Relaxed structures from a DFT study of CH2NC(CH3)NCH2 adsorbed on Ni-terminated δ-Ni2Si(100) (axes b < a < c)

They can include metastable forms and reference structures, such as a clean host or a free molecule. Learned potentials proposed many of the starting structures, and made any amorphous part.

A slab (C4H7N2Ni48Si24), relaxed in rev-vdW-DF2 with the first 32 atoms held:
85
Lattice="10.2355 0 0 -0.551 10.2207 0 0 0 25" pbc="T T F"
Ni 0.311 1.679 6
Ni 7.85 4.234 6
Ni 5.154 6.789 6
Ni 2.457 9.344 6
Ni 4.737 0.949 6.646
Ni 2.041 3.504 6.646
Ni 9.58 6.059 6.646
Ni 6.883 8.614 6.646
Si 9.008 0.055 6.872
Si 6.311 2.61 6.872
Si 3.615 5.165 6.872
Si 0.918 7.72 6.872
Si 2.542 1.332 7.232
Si -0.155 3.887 7.232
Si 7.384 6.443 7.232
Si 4.687 8.998 7.232
Ni 8.507 2.226 7.459
Ni 5.81 4.782 7.459
Ni 3.114 7.337 7.459
Ni 0.417 9.892 7.459
Ni 6.777 0.401 8.104
Ni 4.081 2.956 8.104
Ni 1.384 5.511 8.104
Ni 8.923 8.067 8.104
Ni 0.762 2.154 8.508
Ni 8.3 4.709 8.508
Ni 5.604 7.264 8.508
Ni 2.907 9.819 8.508
Ni 9.268 0.329 9.154
Ni 6.571 2.884 9.154
Ni 3.874 5.439 9.154
Ni 1.178 7.994 9.154
Si 4.99 1.206 9.258
Si 2.292 3.783 9.358
Si 9.839 6.336 9.353
Si 7.142 8.883 9.364
Si 8.748 2.471 9.773
Si 6.031 5.044 9.785
Si 3.341 7.574 9.775
Si 0.65 10.125 9.797
Ni 2.773 1.581 9.902
Ni 0.084 4.145 9.932
Ni 7.62 6.692 9.936
Ni 4.923 9.24 9.927
Ni 4.469 3.397 10.533
Ni 9.32 8.517 10.536
Ni 7.23 0.81 10.555
Ni 1.828 5.979 10.56
Ni 0.368 1.729 11.028
Ni 7.893 4.295 11.033
Ni 5.161 6.882 11.057
Ni 2.513 9.321 11.073
Ni 4.719 0.912 11.458
Ni 2.047 3.446 11.604
Ni 9.562 6.045 11.584
Ni 6.838 8.622 11.622
Si 6.305 2.625 11.925
Si 2.55 1.279 12.218
Ni 8.517 2.213 12.199
Ni 5.775 4.799 12.194
Si 0.854 7.657 12.241
Ni 0.375 9.873 12.208
Si -0.162 3.874 12.26
Si 3.538 5.012 12.294
Si 7.362 6.457 12.274
Si 4.69 8.98 12.32
Si 8.359 10.211 12.319
Ni 3.069 7.215 12.391
Ni 6.665 0.557 12.929
Ni 1.328 5.443 12.919
Ni 8.896 8.038 12.903
Ni 4.19 2.83 12.959
N 4.234 8.876 14.103
C 3.529 7.634 14.291
N 5.425 0.825 14.404
H 4.213 6.837 14.618
C 5.053 2.162 14.683
C 4.113 10.015 14.809
H 5.917 2.808 14.87
H 2.654 7.709 14.949
H 4.262 2.289 15.435
H 2.693 0.203 15.541
C 3.13 10.118 15.931
H 3.007 9.146 16.424
H 4.003 0.634 16.676

A slab (C4H7N2Ni48Si24), relaxed in rev-vdW-DF2 with the first 32 atoms held:
85
Lattice="10.2355 0 0 -0.551 10.2207 0 0 0 25" pbc="T T F"
Ni 0.311 1.679 6
Ni 7.85 4.234 6
Ni 5.154 6.789 6
Ni 2.457 9.344 6
Ni 4.737 0.949 6.646
Ni 2.041 3.504 6.646
Ni 9.58 6.059 6.646
Ni 6.883 8.614 6.646
Si 9.008 0.055 6.872
Si 6.311 2.61 6.872
Si 3.615 5.165 6.872
Si 0.918 7.72 6.872
Si 2.542 1.332 7.232
Si -0.155 3.887 7.232
Si 7.384 6.443 7.232
Si 4.687 8.998 7.232
Ni 8.507 2.226 7.459
Ni 5.81 4.782 7.459
Ni 3.114 7.337 7.459
Ni 0.417 9.892 7.459
Ni 6.777 0.401 8.104
Ni 4.081 2.956 8.104
Ni 1.384 5.511 8.104
Ni 8.923 8.067 8.104
Ni 0.762 2.154 8.508
Ni 8.3 4.709 8.508
Ni 5.604 7.264 8.508
Ni 2.907 9.819 8.508
Ni 9.268 0.329 9.154
Ni 6.571 2.884 9.154
Ni 3.874 5.439 9.154
Ni 1.178 7.994 9.154
Si 4.995 1.214 9.267
Si 2.289 3.785 9.333
Si 9.836 6.334 9.342
Si 7.152 8.88 9.343
Si 8.743 2.461 9.779
Si 6.032 5.023 9.783
Si 3.338 7.58 9.792
Si 0.641 10.131 9.786
Ni 2.781 1.584 9.888
Ni 0.076 4.139 9.928
Ni 7.617 6.688 9.932
Ni 4.93 9.238 9.892
Ni 1.801 5.96 10.538
Ni 9.348 8.507 10.538
Ni 7.22 0.8 10.58
Ni 4.456 3.409 10.581
Ni 0.374 1.73 11.048
Ni 7.889 4.278 11.041
Ni 5.187 6.826 11.049
Ni 2.484 9.397 11.069
Ni 4.749 0.934 11.477
Ni 2.042 3.48 11.569
Ni 9.564 6.042 11.572
Ni 6.846 8.595 11.582
Si 6.292 2.573 11.955
Si 2.561 1.31 12.195
Ni 8.514 2.201 12.202
Ni 5.773 4.757 12.219
Ni 3.083 7.311 12.23
Si 4.652 8.987 12.2
Ni 0.377 9.883 12.236
Si -0.157 3.881 12.26
Si 3.541 5.095 12.252
Si 7.367 6.421 12.259
Si 0.851 7.665 12.273
Si 8.364 10.192 12.263
Ni 1.349 5.482 12.895
Ni 8.888 8.022 12.891
Ni 6.69 0.396 13.013
Ni 4.085 2.886 13.014
H 3.624 0.618 14.561
C 3.424 1.698 14.561
H 7.62 3.122 14.804
C 7.289 0.331 14.932
N 6.008 0.797 14.876
H 2.437 2.009 14.919
N 4.443 2.567 14.925
C 5.72 2.12 15.033
H 8.134 0.986 15.176
H 6.851 9.497 15.203
C 6.744 3.117 15.477
H 6.301 4.12 15.49
H 7.104 2.867 16.488

A slab (C4H7N2Ni48Si24), relaxed in rev-vdW-DF2 with the first 32 atoms held:
85
Lattice="10.2355 0 0 -0.551 10.2207 0 0 0 25" pbc="T T F"
Ni 0.311 1.679 6
Ni 7.85 4.234 6
Ni 5.154 6.789 6
Ni 2.457 9.344 6
Ni 4.737 0.949 6.646
Ni 2.041 3.504 6.646
Ni 9.58 6.059 6.646
Ni 6.883 8.614 6.646
Si 9.008 0.055 6.872
Si 6.311 2.61 6.872
Si 3.615 5.165 6.872
Si 0.918 7.72 6.872
Si 2.542 1.332 7.232
Si -0.155 3.887 7.232
Si 7.384 6.443 7.232
Si 4.687 8.998 7.232
Ni 8.507 2.226 7.459
Ni 5.81 4.782 7.459
Ni 3.114 7.337 7.459
Ni 0.417 9.892 7.459
Ni 6.777 0.401 8.104
Ni 4.081 2.956 8.104
Ni 1.384 5.511 8.104
Ni 8.923 8.067 8.104
Ni 0.762 2.154 8.508
Ni 8.3 4.709 8.508
Ni 5.604 7.264 8.508
Ni 2.907 9.819 8.508
Ni 9.268 0.329 9.154
Ni 6.571 2.884 9.154
Ni 3.874 5.439 9.154
Ni 1.178 7.994 9.154
Si 5.002 1.208 9.346
Si 2.295 3.772 9.341
Si 9.834 6.327 9.341
Si 7.128 8.892 9.346
Si 8.743 2.475 9.785
Si 6.039 5.032 9.782
Si 3.347 7.583 9.767
Si 0.655 10.134 9.782
Ni 2.781 1.576 9.924
Ni 0.084 4.14 9.943
Ni 7.615 6.695 9.925
Ni 4.919 9.242 9.967
Ni 4.52 3.365 10.519
Ni 1.822 5.974 10.547
Ni 9.307 8.527 10.519
Ni 7.204 0.851 10.552
Ni 0.362 1.715 11.031
Ni 7.883 4.287 11.031
Ni 5.157 6.848 11.063
Ni 2.516 9.351 11.063
Ni 4.746 0.901 11.587
Ni 1.993 3.472 11.575
Ni 9.55 6.009 11.575
Ni 6.835 8.62 11.587
Si 3.564 5.052 12.06
Si 0.807 7.663 12.061
Si 8.961 0.006 12.246
Ni 8.51 2.23 12.199
Si 6.265 2.559 12.248
Ni 5.791 4.761 12.205
Ni 0.398 9.871 12.205
Si 2.554 1.295 12.255
Si -0.155 3.887 12.309
Si 7.346 6.453 12.255
Ni 3.024 7.243 12.337
Si 4.641 8.949 12.383
Ni 4.052 2.923 12.859
Ni 8.891 8.036 12.859
Ni 6.814 0.438 12.951
Ni 1.397 5.524 12.977
N 3.066 7.285 14.225
N 4.622 8.925 14.174
C 5.574 9.928 14.645
C 2.135 6.297 14.668
C 3.845 8.1 14.903
H 5.637 0.51 15.221
H 2.603 5.456 15.206
H 1.268 6.715 15.207
H 6.402 9.482 15.222
C 3.899 8.135 16.396
H 4.904 7.848 16.742
H 3.16 7.452 16.83
H 3.71 9.157 16.758

A slab (C4H7N2Ni48Si24), relaxed in rev-vdW-DF2 with the first 32 atoms held:
85
Lattice="10.2355 0 0 -0.551 10.2207 0 0 0 25" pbc="T T F"
Ni 0.311 1.679 6
Ni 7.85 4.234 6
Ni 5.154 6.789 6
Ni 2.457 9.344 6
Ni 4.737 0.949 6.646
Ni 2.041 3.504 6.646
Ni 9.58 6.059 6.646
Ni 6.883 8.614 6.646
Si 9.008 0.055 6.872
Si 6.311 2.61 6.872
Si 3.615 5.165 6.872
Si 0.918 7.72 6.872
Si 2.542 1.332 7.232
Si -0.155 3.887 7.232
Si 7.384 6.443 7.232
Si 4.687 8.998 7.232
Ni 8.507 2.226 7.459
Ni 5.81 4.782 7.459
Ni 3.114 7.337 7.459
Ni 0.417 9.892 7.459
Ni 6.777 0.401 8.104
Ni 4.081 2.956 8.104
Ni 1.384 5.511 8.104
Ni 8.923 8.067 8.104
Ni 0.762 2.154 8.508
Ni 8.3 4.709 8.508
Ni 5.604 7.264 8.508
Ni 2.907 9.819 8.508
Ni 9.268 0.329 9.154
Ni 6.571 2.884 9.154
Ni 3.874 5.439 9.154
Ni 1.178 7.994 9.154
Si 4.987 1.222 9.308
Si 2.297 3.775 9.343
Si 7.148 8.881 9.34
Si 9.839 6.33 9.352
Si 8.739 2.458 9.779
Si 6.038 5.023 9.78
Si 3.334 7.58 9.798
Si 0.645 10.127 9.774
Ni 2.779 1.584 9.944
Ni 0.079 4.134 9.92
Ni 7.611 6.681 9.932
Ni 4.927 9.245 9.893
Ni 1.808 5.943 10.539
Ni 9.316 8.475 10.51
Ni 7.178 0.828 10.594
Ni 4.484 3.424 10.567
Ni 0.39 1.73 11.035
Ni 7.91 4.28 11.033
Ni 5.197 6.845 11.034
Ni 2.504 9.414 11.064
Ni 4.711 0.949 11.527
Ni 2.079 3.476 11.586
Ni 9.577 6.029 11.585
Ni 6.849 8.612 11.582
Si 6.313 2.583 12.05
Ni 0.346 9.81 12.135
Ni 8.532 2.211 12.191
Ni 5.816 4.793 12.208
Ni 3.096 7.306 12.224
Si 4.657 8.997 12.196
Si 8.38 10.206 12.219
Si 2.441 1.295 12.318
Si -0.111 3.866 12.256
Si 3.57 5.09 12.297
Si 7.387 6.442 12.262
Si 0.863 7.627 12.305
Ni 4.22 2.911 12.949
Ni 1.379 5.466 12.914
Ni 8.893 8.03 12.89
Ni 6.721 0.379 13.02
C 2.512 1.364 14.303
N 3.911 1.721 14.433
H 1.847 2.188 14.605
H 2.215 0.425 14.789
N 6.096 1.048 14.775
C 6.989 0.048 14.984
C 4.758 0.903 15.029
H 8.014 0.347 15.223
H 6.13 9.267 15.309
H 3.639 9.1 15.515
C 3.754 10.079 16.014
H 3.345 0.12 16.473
H 4.504 9.963 16.806

A slab (C4H7N2Ni48Si24), relaxed in rev-vdW-DF2 with the first 32 atoms held:
85
Lattice="10.2355 0 0 -0.551 10.2207 0 0 0 25" pbc="T T F"
Ni 0.311 1.679 6
Ni 7.85 4.234 6
Ni 5.154 6.789 6
Ni 2.457 9.344 6
Ni 4.737 0.949 6.646
Ni 2.041 3.504 6.646
Ni 9.58 6.059 6.646
Ni 6.883 8.614 6.646
Si 9.008 0.055 6.872
Si 6.311 2.61 6.872
Si 3.615 5.165 6.872
Si 0.918 7.72 6.872
Si 2.542 1.332 7.232
Si -0.155 3.887 7.232
Si 7.384 6.443 7.232
Si 4.687 8.998 7.232
Ni 8.507 2.226 7.459
Ni 5.81 4.782 7.459
Ni 3.114 7.337 7.459
Ni 0.417 9.892 7.459
Ni 6.777 0.401 8.104
Ni 4.081 2.956 8.104
Ni 1.384 5.511 8.104
Ni 8.923 8.067 8.104
Ni 0.762 2.154 8.508
Ni 8.3 4.709 8.508
Ni 5.604 7.264 8.508
Ni 2.907 9.819 8.508
Ni 9.268 0.329 9.154
Ni 6.571 2.884 9.154
Ni 3.874 5.439 9.154
Ni 1.178 7.994 9.154
Si 5.005 1.211 9.315
Si 2.29 3.77 9.275
Si 9.824 6.342 9.34
Si 7.146 8.884 9.352
Si 6.053 5.036 9.732
Si 8.732 2.477 9.8
Si 3.341 7.586 9.779
Si 0.645 10.14 9.785
Ni 2.792 1.589 9.892
Ni 0.071 4.138 9.904
Ni 4.927 9.241 9.93
Ni 7.62 6.691 9.953
Ni 7.219 0.83 10.534
Ni 9.341 8.521 10.536
Ni 4.572 3.398 10.587
Ni 1.733 5.98 10.574
Ni 5.208 6.777 11.048
Ni 2.497 9.416 11.037
Ni 0.368 1.729 11.055
Ni 7.752 4.277 11.12
Ni 4.73 0.951 11.544
Ni 2.051 3.486 11.494
Ni 9.556 6.007 11.581
Ni 6.85 8.591 11.585
Si 3.582 5.156 11.843
Si 2.542 1.317 12.213
Ni 8.501 2.199 12.227
Si 6.265 2.566 12.178
Si -0.153 3.866 12.21
Ni 3.087 7.347 12.184
Si 0.834 7.65 12.204
Ni 0.389 9.869 12.229
Si 7.343 6.411 12.276
Si 4.673 9.004 12.264
Si 8.383 10.197 12.296
Ni 5.685 4.768 12.577
Ni 6.736 0.389 12.889
Ni 8.877 8.018 12.882
Ni 4.037 2.905 12.983
Ni 1.393 5.461 13.004
C 4.876 4.726 14.47
H 4.517 5.748 14.655
H 0.919 2.635 14.816
N 3.963 3.694 14.759
N 2.163 5.218 14.845
H 5.863 4.5 14.904
C 0.829 5.461 14.943
C 2.656 3.939 14.952
H 0.11 4.677 15.209
H 0.544 6.486 15.198
H 2.397 1.887 15.489
C 1.804 2.808 15.451
H 1.439 3.042 16.465
